Relaxed structures: I4/m Hf5Te4(110) on Cm B4C(010)

4 cells of Hf5Te4(110) on 3 of B4C(010), with [1-1-3] along [102]; the film is strained by +2.5% and −0.6% in the plane and −0.5% along its normal. The learned potential PET-MAD placed the film on the substrate, for up to three pairs of terminations. DFT then relaxed up to 6 Å on each side of the interface, with the rest of the substrate held and the rest of the film rigid, and the same atoms of each slab alone.

The interface (216 B, 54 C, 40 Hf and 32 Te atoms), relaxed in r2SCAN+rVV10:
342
Lattice="5.8719 7.6664 0 -9.252 7.6664 0 0 0 44.8" pbc="T T F"
B -2.037 4.873 7.081
B 3.004 4.873 7.081
B -5.673 5.702 7.074
B -0.632 5.702 7.074
B -1.206 12.539 7.081
B -4.843 13.369 7.074
B -0.633 4.168 7.608
B -7.071 6.408 7.618
B -2.03 6.408 7.618
B 3.011 6.408 7.618
B -4.844 11.834 7.608
B 0.198 11.834 7.608
B -1.742 1.477 8.136
B -5.953 9.144 8.136
B -0.911 9.144 8.136
B -2.145 3.764 8.384
B -4.579 5.272 8.394
C -2.983 5.303 8.414
B 0.462 5.272 8.394
C 2.059 5.303 8.414
B -5.524 6.823 8.37
B -0.483 6.823 8.37
B 4.559 6.823 8.37
B -6.356 11.43 8.384
B -1.315 11.43 8.384
B -3.748 12.939 8.394
C -2.152 12.969 8.414
C -2.768 2.388 8.488
C -4.944 8.226 8.496
C 0.098 8.226 8.496
C 5.139 8.226 8.496
C -6.978 10.055 8.488
C -1.937 10.055 8.488
B -0.576 4.009 9.33
B -7.111 6.585 9.327
B -2.07 6.585 9.327
B 2.971 6.585 9.327
B -4.787 11.676 9.33
B 0.254 11.676 9.33
B 0.041 1.019 9.744
B -4.17 8.686 9.744
B 0.872 8.686 9.744
B -2.081 4.847 9.833
B 2.96 4.847 9.833
B -5.606 5.761 9.817
B -0.565 5.761 9.817
B -7.719 9.574 9.752
B -2.678 9.574 9.752
B 2.364 9.574 9.752
B -1.251 12.513 9.833
B -4.776 13.427 9.817
B 0.037 2.723 10.302
B -7.729 7.865 10.295
B -2.688 7.865 10.295
B 2.353 7.865 10.295
B -4.174 10.389 10.302
B 0.867 10.389 10.302
B -0.004 0.007 11.191
C -0.86 1.499 11.199
B -3.47 2.926 11.187
B 1.571 2.926 11.187
C -2.786 4.381 11.194
C 2.255 4.381 11.194
B -3.866 5.317 11.238
B 1.175 5.317 11.238
C -4.94 6.261 11.187
C 0.101 6.261 11.187
B -4.214 7.674 11.191
B 0.827 7.674 11.191
B -6.71 9.08 11.194
B -1.669 9.08 11.194
B 3.372 9.08 11.194
C -5.071 9.165 11.199
C -0.029 9.165 11.199
B -2.64 10.593 11.187
C -1.956 12.048 11.194
B -3.036 12.984 11.238
C -4.11 13.927 11.187
B 0.03 2.734 12.091
B -7.722 7.855 12.1
B -2.681 7.855 12.1
B 2.361 7.855 12.1
B -4.181 10.4 12.091
B 0.861 10.4 12.091
B 0.039 1.016 12.627
B -2.067 4.849 12.55
B 2.975 4.849 12.55
B -5.611 5.756 12.564
B -0.569 5.756 12.564
B -4.172 8.682 12.627
B 0.869 8.682 12.627
B -7.716 9.589 12.614
B -2.675 9.589 12.614
B 2.366 9.589 12.614
B -1.236 12.516 12.55
B -4.78 13.422 12.564
B -0.575 4.022 13.078
B -7.117 6.567 13.086
B -2.075 6.567 13.086
B 2.966 6.567 13.086
B -4.786 11.688 13.078
B 0.255 11.688 13.078
B -1.782 1.486 13.987
C -2.846 2.435 13.987
B -2.106 3.832 13.987
B 2.936 3.832 13.987
B -4.614 5.252 13.987
C -2.961 5.339 13.987
B 0.427 5.252 13.987
C 2.08 5.339 13.987
B -5.578 6.772 13.987
B -0.537 6.772 13.987
B 4.504 6.772 13.987
C -4.904 8.223 13.987
C 0.137 8.223 13.987
C 5.179 8.223 13.987
B -5.993 9.153 13.987
B -0.952 9.153 13.987
C -7.056 10.101 13.987
C -2.015 10.101 13.987
B -1.275 11.498 13.987
B -3.784 12.918 13.987
C -2.131 13.005 13.987
B -0.575 4.022 14.895
B -7.117 6.567 14.887
B -2.075 6.567 14.887
B 2.966 6.567 14.887
B -4.786 11.688 14.895
B 0.255 11.688 14.895
B 0.039 1.016 15.346
B -4.172 8.682 15.346
B 0.869 8.682 15.346
B -2.067 4.849 15.423
B 2.975 4.849 15.423
B -5.611 5.756 15.409
B -0.569 5.756 15.409
B -7.716 9.589 15.36
B -2.675 9.589 15.36
B 2.366 9.589 15.36
B -1.236 12.516 15.423
B -4.78 13.422 15.409
B 0.03 2.734 15.882
B -7.722 7.855 15.874
B -2.681 7.855 15.874
B 2.361 7.855 15.874
B -4.181 10.4 15.882
B 0.861 10.4 15.882
C -0.856 1.506 16.782
B -3.473 2.938 16.782
B 1.568 2.938 16.782
C -2.799 4.39 16.782
C 2.243 4.39 16.782
B -3.888 5.319 16.782
B 1.154 5.319 16.782
C -4.951 6.268 16.782
C 0.09 6.268 16.782
B -4.211 7.665 16.782
B 0.83 7.665 16.782
B 5.871 7.665 16.782
B -6.72 9.085 16.782
B -1.678 9.085 16.782
B 3.363 9.085 16.782
C -5.067 9.172 16.782
C -0.025 9.172 16.782
B -2.642 10.605 16.782
C -1.968 12.056 16.782
B -3.057 12.986 16.782
C -4.12 13.935 16.782
B 0.03 2.734 17.683
B -7.722 7.855 17.691
B -2.681 7.855 17.691
B 2.361 7.855 17.691
B -4.181 10.4 17.683
B 0.861 10.4 17.683
B -2.067 4.849 18.142
B 2.975 4.849 18.142
B -1.236 12.516 18.142
B 0.039 1.016 18.219
B -5.611 5.756 18.156
B -0.569 5.756 18.156
B -4.172 8.682 18.219
B 0.869 8.682 18.219
B -7.716 9.589 18.205
B -2.675 9.589 18.205
B 2.366 9.589 18.205
B -4.78 13.422 18.156
B -0.575 4.022 18.67
B -7.117 6.567 18.678
B -2.075 6.567 18.678
B 2.966 6.567 18.678
B -4.786 11.688 18.67
B 0.255 11.688 18.67
B -1.779 1.481 19.553
C -2.828 2.442 19.565
B -2.095 3.839 19.583
B 2.919 3.837 19.592
B 0.432 5.243 19.584
B -4.609 5.263 19.571
C 2.07 5.342 19.579
C -2.962 5.36 19.571
B -5.578 6.772 19.576
B -0.534 6.773 19.578
B 4.492 6.754 19.611
C -4.904 8.221 19.588
C 0.134 8.225 19.57
C 5.175 8.214 19.573
B -5.994 9.155 19.586
B -0.957 9.156 19.559
C -7.067 10.096 19.607
C -2.022 10.106 19.571
B -1.269 11.497 19.561
B -3.792 12.909 19.606
C -2.134 13.001 19.567
B -7.121 6.547 20.441
B 0.273 11.704 20.439
B -0.574 4.026 20.517
B 2.952 6.546 20.506
B -2.064 6.588 20.466
B -4.819 11.685 20.492
B 0.034 0.99 20.925
B 0.879 8.705 20.908
B -2.697 9.618 20.933
B 2.397 9.586 20.93
B -2.096 4.882 21.005
B -5.6 5.758 21
B -0.553 5.764 21.005
B -4.173 8.663 20.952
B -7.703 9.561 20.998
B -1.236 12.509 20.975
B 2.942 4.833 21.065
B -4.802 13.379 21.082
B -7.736 7.802 21.418
B 0.886 10.414 21.378
B 0.023 2.705 21.548
B -2.664 7.882 21.47
B 2.346 7.862 21.469
B -4.216 10.4 21.456
B -3.395 2.989 22.325
C -2.819 4.44 22.326
C 2.126 4.353 22.346
B -1.672 9.181 22.334
C -0.038 9.275 22.312
B -2.665 10.688 22.324
C -1.905 12.057 22.304
B -3.421 15.212 22.289
C -0.862 1.427 22.37
C -4.975 6.245 22.408
C 0.094 6.321 22.374
B -4.177 7.593 22.43
B 0.784 7.732 22.372
B -6.689 8.969 22.413
C -5.056 9.101 22.394
B 3.371 9.074 22.383
C -4.079 13.83 22.398
B 1.613 2.877 22.5
B 1.191 5.375 22.615
B -4.147 5.035 22.658
B -2.898 13.075 22.79
B 0.877 10.602 23.135
B -7.755 7.654 23.177
B -4.2 10.31 23.231
B 0.109 2.481 23.343
B -2.6 7.933 23.275
B 2.281 7.963 23.296
Hf -1.656 5.813 23.525
B 0.005 0.84 23.726
B 0.833 8.889 23.723
B 2.319 9.641 23.679
B -2.653 9.653 23.715
Hf -0.56 12.944 23.744
B -4.062 8.696 23.815
B -7.704 9.285 23.806
Hf 2.088 6.125 24.912
Te -5.269 11.682 24.93
Hf -3.55 14.115 24.895
Te -0.145 4.019 25.148
Te -3.958 4.696 25.417
Te -1.976 11.234 25.414
Te -0.03 8.295 25.857
Te 3.727 8.453 25.968
Te -7.535 8.596 26.148
Te -4.025 8.396 26.19
Hf -2.097 3.482 27.243
Hf 1.945 3.713 27.173
Hf 0.127 11.128 27.325
Hf -3.912 11.133 27.398
Hf -1.851 13.641 27.633
Hf -0.081 5.985 27.666
Hf 3.76 6.021 27.713
Hf -3.888 6.065 27.842
Hf -1.894 8.503 28.122
Hf 1.804 8.553 28.133
Hf -0.293 0.842 28.174
Hf -5.8 8.604 28.319
Te -0.119 3.478 29.369
Te -3.891 3.455 29.542
Te -1.83 11.121 29.465
Te -5.672 11.139 29.626
Hf -5.785 5.595 30.143
Hf -2.004 5.595 30.143
Hf 1.777 5.595 30.143
Hf -3.695 13.262 30.143
Te -7.651 7.809 30.265
Te -3.87 7.809 30.265
Te -0.089 7.809 30.265
Te 3.692 7.809 30.265
Te -2.027 4.264 32.718
Te 1.754 4.264 32.718
Te -3.717 11.931 32.718
Te 0.064 11.931 32.718
Hf -7.674 6.478 32.84
Hf -3.893 6.478 32.84
Hf -0.112 6.478 32.84
Hf 3.669 6.478 32.84
Te -0.282 0.942 33.501
Te -5.753 8.609 33.501
Te -1.972 8.609 33.501
Te 1.809 8.609 33.501
Hf -3.924 3.558 34.822
Hf -0.143 3.558 34.822
Hf -5.614 11.224 34.822
Hf -1.833 11.224 34.822
Hf -5.781 6.039 35.184
Hf -2 6.039 35.184
Hf 1.781 6.039 35.184
Hf -3.69 13.705 35.184
Hf -7.643 8.527 35.715
Hf -3.862 8.527 35.715
Hf -0.081 8.527 35.715
Hf 3.7 8.527 35.715
Te -2.028 3.425 37.065
Te 1.753 3.425 37.065
Te -3.718 11.091 37.065
Te 0.063 11.091 37.065
Hf -3.893 5.578 37.351
Hf -0.112 5.578 37.351
Hf 3.669 5.578 37.351
Hf -1.802 13.245 37.351
Te -5.766 7.723 37.789
Te -1.985 7.723 37.789
Te 1.796 7.723 37.789
Te 5.577 7.723 37.789

The strained slab of I4/m Hf5Te4(110) alone (40 Hf and 32 Te atoms), relaxed in r2SCAN+rVV10:
72
Lattice="5.8719 7.6664 0 -9.252 7.6664 0 0 0 25.92" pbc="T T F"
Te -3.952 4.33 6.675
Te -0.171 4.33 6.675
Te -5.642 11.996 6.675
Te -1.861 11.997 6.675
Hf -5.818 6.475 7.117
Hf -2.037 6.475 7.117
Hf 1.744 6.475 7.117
Hf -3.727 14.141 7.117
Te -7.684 8.611 7.411
Te -3.903 8.612 7.412
Te -0.122 8.611 7.411
Te 3.659 8.612 7.412
Hf -2.077 3.498 8.75
Hf 1.703 3.498 8.75
Hf -3.767 11.165 8.75
Hf 0.013 11.164 8.75
Hf -3.93 6.039 9.272
Hf -0.149 6.039 9.272
Hf 3.632 6.039 9.272
Hf -1.839 13.705 9.272
Hf -0.309 0.888 9.639
Hf -5.78 8.555 9.639
Hf -1.999 8.555 9.639
Hf 1.781 8.555 9.639
Te -3.96 3.476 10.949
Te -0.179 3.476 10.949
Te -5.65 11.142 10.949
Te -1.869 11.142 10.949
Hf -5.817 5.604 11.616
Hf -2.036 5.604 11.616
Hf 1.745 5.604 11.616
Hf -3.726 13.27 11.616
Te -7.683 7.818 11.737
Te -3.902 7.818 11.737
Te -0.121 7.818 11.737
Te 3.66 7.818 11.737
Te -2.059 4.273 14.191
Te 1.722 4.273 14.191
Te -3.749 11.939 14.191
Te 0.032 11.939 14.191
Hf -7.706 6.486 14.312
Hf -3.925 6.486 14.312
Hf -0.144 6.486 14.312
Hf 3.637 6.486 14.312
Te -0.314 0.951 14.973
Te -5.785 8.617 14.973
Te -2.004 8.617 14.973
Te 1.777 8.617 14.973
Hf -3.956 3.566 16.294
Hf -0.175 3.566 16.294
Hf -5.646 11.233 16.294
Hf -1.865 11.233 16.294
Hf -5.813 6.047 16.657
Hf -2.032 6.047 16.657
Hf 1.749 6.047 16.657
Hf -3.722 13.714 16.657
Hf -7.675 8.536 17.187
Hf -3.894 8.536 17.187
Hf -0.113 8.536 17.187
Hf 3.668 8.536 17.187
Te -2.06 3.433 18.537
Te 1.721 3.433 18.537
Te -3.75 11.1 18.537
Te 0.031 11.1 18.537
Hf -3.925 5.587 18.823
Hf -0.144 5.587 18.823
Hf 3.637 5.587 18.823
Hf -1.834 13.253 18.823
Te -5.798 7.731 19.261
Te -2.017 7.731 19.261
Te 1.764 7.731 19.261
Te 5.545 7.731 19.261

The interface (216 B, 54 C, 40 Hf and 32 Te atoms), relaxed in r2SCAN+rVV10:
342
Lattice="5.8719 7.6664 0 -9.252 7.6664 0 0 0 44.8" pbc="T T F"
B -7.317 7.822 6.907
B -2.276 7.822 6.907
B 2.765 7.822 6.907
B -7.606 9.332 7.156
B -2.565 9.332 7.156
B 2.476 9.332 7.156
B -8.779 8.185 7.536
B -3.738 8.185 7.536
B 1.303 8.185 7.536
B -7.136 6.344 7.649
B -2.094 6.344 7.649
B 2.947 6.344 7.649
B -6.206 8.88 8.001
B -1.165 8.88 8.001
B 3.876 8.88 8.001
C -2.809 2.494 8.301
C -7.019 10.16 8.301
C -1.978 10.16 8.301
B -5.606 6.657 8.446
B -0.565 6.657 8.446
B 4.476 6.657 8.446
C -4.936 8.132 8.393
C 0.105 8.132 8.393
C 5.146 8.132 8.393
B -2.14 3.897 8.457
B 2.901 3.897 8.457
C -2.992 5.29 8.453
C 2.05 5.29 8.453
B -1.31 11.564 8.457
C -2.161 12.957 8.453
B -4.647 5.214 8.566
B 0.394 5.214 8.566
B -3.816 12.881 8.566
B -0.61 4.025 9.33
B -4.821 11.692 9.33
B 0.221 11.692 9.33
B -7.118 6.535 9.402
B -2.076 6.535 9.402
B 2.965 6.535 9.402
B -7.689 9.62 9.74
B -2.647 9.62 9.74
B 2.394 9.62 9.74
B 0.013 1.012 9.75
B -4.198 8.679 9.75
B 0.843 8.679 9.75
B -2.079 4.85 9.909
B 2.963 4.85 9.909
B -5.651 5.741 9.918
B -0.61 5.741 9.918
B -1.248 12.517 9.909
B -4.821 13.407 9.918
B 0.015 2.73 10.272
B -7.719 7.871 10.288
B -2.677 7.871 10.288
B 2.364 7.871 10.288
B -4.195 10.397 10.272
B 0.846 10.397 10.272
B -0.006 0.014 11.197
C -0.86 1.492 11.177
B -3.472 2.927 11.193
B 1.569 2.927 11.193
C -2.809 4.367 11.236
C 2.232 4.367 11.236
B -3.884 5.31 11.237
B 1.157 5.31 11.237
C -4.933 6.282 11.226
C 0.108 6.282 11.226
B -4.217 7.68 11.197
B 0.825 7.68 11.197
B -6.708 9.09 11.177
B -1.667 9.089 11.177
B 3.374 9.089 11.177
C -5.071 9.159 11.177
C -0.03 9.159 11.177
B -2.641 10.593 11.193
C -1.978 12.034 11.236
B -3.053 12.977 11.237
C -4.103 13.948 11.226
B 0.03 2.734 12.096
B -7.722 7.855 12.104
B -2.681 7.855 12.104
B 2.361 7.855 12.104
B -4.181 10.4 12.096
B 0.861 10.4 12.096
B 0.039 1.016 12.632
B -2.067 4.849 12.555
B 2.975 4.849 12.555
B -5.611 5.756 12.569
B -0.569 5.756 12.569
B -4.172 8.682 12.632
B 0.869 8.682 12.632
B -7.716 9.589 12.618
B -2.675 9.589 12.618
B 2.366 9.589 12.618
B -1.236 12.516 12.555
B -4.78 13.422 12.569
B -0.575 4.022 13.082
B -7.117 6.567 13.091
B -2.075 6.567 13.091
B 2.966 6.567 13.091
B -4.786 11.688 13.082
B 0.255 11.688 13.082
B -1.782 1.486 13.991
C -2.846 2.435 13.991
B -2.106 3.832 13.991
B 2.936 3.832 13.991
B -4.614 5.252 13.991
C -2.961 5.339 13.991
B 0.427 5.252 13.991
C 2.08 5.339 13.991
B -5.578 6.772 13.991
B -0.537 6.772 13.991
B 4.504 6.772 13.991
C -4.904 8.223 13.991
C 0.137 8.223 13.991
C 5.179 8.223 13.991
B -5.993 9.153 13.991
B -0.952 9.153 13.991
C -7.056 10.101 13.991
C -2.015 10.101 13.991
B -1.275 11.498 13.991
B -3.784 12.918 13.991
C -2.131 13.005 13.991
B -0.575 4.022 14.9
B -7.117 6.567 14.891
B -2.075 6.567 14.891
B 2.966 6.567 14.891
B -4.786 11.688 14.9
B 0.255 11.688 14.9
B 0.039 1.016 15.351
B -2.067 4.849 15.428
B 2.975 4.849 15.428
B -5.611 5.756 15.414
B -0.569 5.756 15.414
B -4.172 8.682 15.351
B 0.869 8.682 15.351
B -7.716 9.589 15.364
B -2.675 9.589 15.364
B 2.366 9.589 15.364
B -1.236 12.516 15.428
B -4.78 13.422 15.414
B 0.03 2.734 15.887
B -7.722 7.855 15.878
B -2.681 7.855 15.878
B 2.361 7.855 15.878
B -4.181 10.4 15.887
B 0.861 10.4 15.887
C -0.856 1.506 16.787
B -3.473 2.938 16.787
B 1.568 2.938 16.787
C -2.799 4.39 16.787
C 2.243 4.39 16.787
B -3.888 5.319 16.787
B 1.154 5.319 16.787
C -4.951 6.268 16.787
C 0.09 6.268 16.787
B -4.211 7.665 16.787
B 0.83 7.665 16.787
B 5.871 7.665 16.787
B -6.72 9.085 16.787
B -1.678 9.085 16.787
B 3.363 9.085 16.787
C -5.067 9.172 16.787
C -0.025 9.172 16.787
B -2.642 10.605 16.787
C -1.968 12.056 16.787
B -3.057 12.986 16.787
C -4.12 13.935 16.787
B 0.03 2.734 17.687
B -7.722 7.855 17.696
B -2.681 7.855 17.696
B 2.361 7.855 17.696
B -4.181 10.4 17.687
B 0.861 10.4 17.687
B -2.067 4.849 18.146
B 2.975 4.849 18.146
B -1.236 12.516 18.146
B 0.039 1.016 18.223
B -5.611 5.756 18.16
B -0.569 5.756 18.16
B -4.172 8.682 18.223
B 0.869 8.682 18.223
B -7.716 9.589 18.209
B -2.675 9.589 18.209
B 2.366 9.589 18.209
B -4.78 13.422 18.16
B -0.575 4.022 18.674
B -7.117 6.567 18.683
B -2.075 6.567 18.683
B 2.966 6.567 18.683
B -4.786 11.688 18.674
B 0.255 11.688 18.674
C -2.817 2.469 19.526
C -4.917 8.205 19.539
C 0.111 8.214 19.534
C 5.154 8.202 19.537
B 4.078 9.148 19.547
C -7.034 10.123 19.539
B -2.101 3.86 19.592
B 2.936 3.851 19.59
B -4.615 5.254 19.606
C -2.964 5.34 19.612
B 0.433 5.26 19.606
C 2.078 5.338 19.596
B -5.588 6.762 19.586
B -0.54 6.763 19.593
B 4.5 6.756 19.591
B -6 9.145 19.56
B -0.974 9.147 19.563
C -2.006 10.127 19.575
B -1.278 11.521 19.611
B -3.784 12.916 19.607
C -2.138 13.004 19.616
B -0.575 4.04 20.507
B -7.133 6.559 20.504
B -2.082 6.555 20.507
B 2.959 6.551 20.49
B -4.797 11.699 20.51
B 0.248 11.71 20.519
B 0.077 1.015 20.808
B -4.144 8.677 20.833
B 0.909 8.701 20.807
B 2.381 9.566 20.827
B -7.714 9.56 20.853
B -2.68 9.569 20.909
B -5.612 5.77 21.034
B -4.771 13.423 21.043
B 2.909 4.846 21.075
B -2.079 4.851 21.076
B -0.538 5.781 21.058
B -1.298 12.521 21.105
B 0.038 2.693 21.369
B -7.749 7.865 21.415
B 2.335 7.856 21.381
B -4.175 10.363 21.394
B 0.876 10.368 21.4
B -2.694 7.848 21.451
B 0.846 7.743 22.249
B 3.37 9.017 22.18
B -6.716 9.071 22.229
C -5.096 9.107 22.222
B 0.026 0.056 22.272
C -0.853 1.423 22.297
B 1.558 2.846 22.273
B -4.248 7.729 22.272
B -1.649 9.042 22.26
C 0.005 9.13 22.279
B 2.442 10.485 22.271
C 2.058 4.386 22.412
C -4.913 6.348 22.444
B -2.649 10.461 22.428
C -2.834 4.344 22.482
C 0.083 6.43 22.521
C -2.05 11.981 22.512
C -4.02 14.01 22.475
B -4.146 5.073 22.871
B 0.744 5.077 22.914
B -3.381 12.686 22.948
B 0.02 2.564 23.119
B -4.274 10.218 23.115
B 0.933 10.169 23.141
B 4.171 5.81 23.346
B -5.676 5.515 23.427
B -1.115 6.39 23.488
B -1.789 4.88 23.59
B 2.99 4.844 23.694
B -0.969 11.889 23.682
B -4.72 11.684 23.798
B -0.286 4.041 23.878
B 0.686 11.735 23.87
Hf -2.168 2.627 24.16
Hf -6.922 10.53 24.417
Te -1.358 7.92 25.21
Hf -2.844 10.465 25.166
Te 2.478 8.044 25.5
Te -5.095 8.356 25.494
Hf 0.38 10.263 25.544
Te 0.444 0.637 25.557
Te -3.217 4.626 26.208
Te 0.55 4.63 26.291
Te -4.903 12.418 26.401
Te -1.272 12.573 26.374
Hf 0.458 7.364 27.438
Hf -3.088 7.332 27.456
Hf 4.436 7.397 27.55
Hf -6.898 7.467 27.6
Hf 2.524 9.869 27.946
Hf 0.439 2.231 27.984
Hf -4.842 9.904 27.954
Hf -1.355 9.882 27.975
Hf -5.127 4.705 28.401
Hf -1.403 4.718 28.442
Hf 2.424 4.699 28.49
Hf -3.056 12.417 28.546
Te -4.985 7.326 29.72
Te -1.271 7.319 29.748
Te 2.472 7.327 29.659
Te -8.815 7.336 29.759
Hf -1.419 1.774 30.4
Hf -6.89 9.44 30.4
Hf -3.109 9.44 30.4
Hf 0.672 9.44 30.4
Te -3.284 3.987 30.521
Te 0.497 3.988 30.521
Te -4.975 11.654 30.521
Te -1.194 11.654 30.521
Te -6.912 8.109 32.975
Te -3.131 8.109 32.975
Te 0.65 8.109 32.975
Te 4.431 8.109 32.975
Hf 0.474 2.656 33.096
Hf -4.997 10.322 33.096
Hf -1.216 10.322 33.096
Hf 2.565 10.322 33.096
Te -5.167 4.787 33.758
Te -1.386 4.787 33.758
Te 2.395 4.787 33.758
Te -3.076 12.453 33.758
Hf -8.809 7.402 35.079
Hf -5.028 7.402 35.079
Hf -1.247 7.402 35.079
Hf 2.534 7.402 35.079
Hf -1.414 2.217 35.441
Hf -6.885 9.883 35.441
Hf -3.104 9.883 35.441
Hf 0.676 9.883 35.441
Hf -3.276 4.706 35.971
Hf 0.505 4.706 35.971
Hf -4.966 12.372 35.971
Hf -1.185 12.372 35.971
Te -6.913 7.27 37.321
Te -3.132 7.27 37.321
Te 0.649 7.27 37.321
Te 4.43 7.27 37.321
Hf 0.474 1.756 37.607
Hf -4.997 9.423 37.607
Hf -1.216 9.423 37.607
Hf 2.565 9.423 37.607
Te -1.399 3.901 38.045
Te 2.382 3.901 38.045
Te -3.089 11.567 38.045
Te 0.692 11.567 38.045
